Relaxed crystal structures

LiTi3Te6 (P-3m1), relaxed in r2SCAN+rVV10:
{"group": "P-3m1", "cell": {"a": 3.843, "c": 20.183}, "sites": [["Li", "1a", 0, 0, 0], ["Ti", "1b", 0, 0, 0.5], ["Ti", "2c", 0, 0, 0.1763], ["Te", "2d", "1/3", "2/3", 0.0913], ["Te", "2d", "1/3", "2/3", 0.4172], ["Te", "2d", "1/3", "2/3", 0.7422]]}

LiTi3Te6 (P-31m), relaxed in r2SCAN+rVV10:
{"group": "P-31m", "cell": {"a": 6.639, "c": 6.891}, "sites": [["Li", "1a", 0, 0, 0], ["Ti", "1b", 0, 0, 0.5], ["Ti", "2d", "1/3", "2/3", 0.5], ["Te", "6k", 0.3375, 0, 0.2557]]}

Ni2SnTe2 (P63/mmc), relaxed in r2SCAN+rVV10:
{"group": "P6_3/mmc", "cell": {"a": 3.866, "c": 15.957}, "sites": [["Ni", "4e", 0, 0, 0.1665], ["Sn", "2c", "1/3", "2/3", 0.25], ["Te", "4f", "1/3", "2/3", 0.5909]]}

BiNi2Te2 (P63/mmc), relaxed in r2SCAN+rVV10:
{"group": "P6_3/mmc", "cell": {"a": 3.965, "c": 15.99}, "sites": [["Bi", "2c", "1/3", "2/3", 0.25], ["Ni", "4e", 0, 0, 0.1617], ["Te", "4f", "1/3", "2/3", 0.5906]]}

Ba2N (R-3m), relaxed in r2SCAN+rVV10:
{"group": "R-3m", "cell": {"a": 3.98, "c": 22.764}, "sites": [["Ba", "6c", 0, 0, 0.2679], ["N", "3a", 0, 0, 0]]}

Ta2Te3 (C2/m), relaxed in r2SCAN+rVV10:
{"group": "C2/m", "cell": {"a": 14.673, "b": 3.518, "c": 12.294, "beta": 123.47}, "sites": [["Ta", "4i", 0.0835, 0, 0.1448], ["Ta", "4i", 0.2721, 0, 0.6117], ["Te", "4i", 0.0695, 0, 0.361], ["Te", "4i", 0.3104, 0, 0.2878], ["Te", "4i", 0.3968, 0, 0.0277]]}
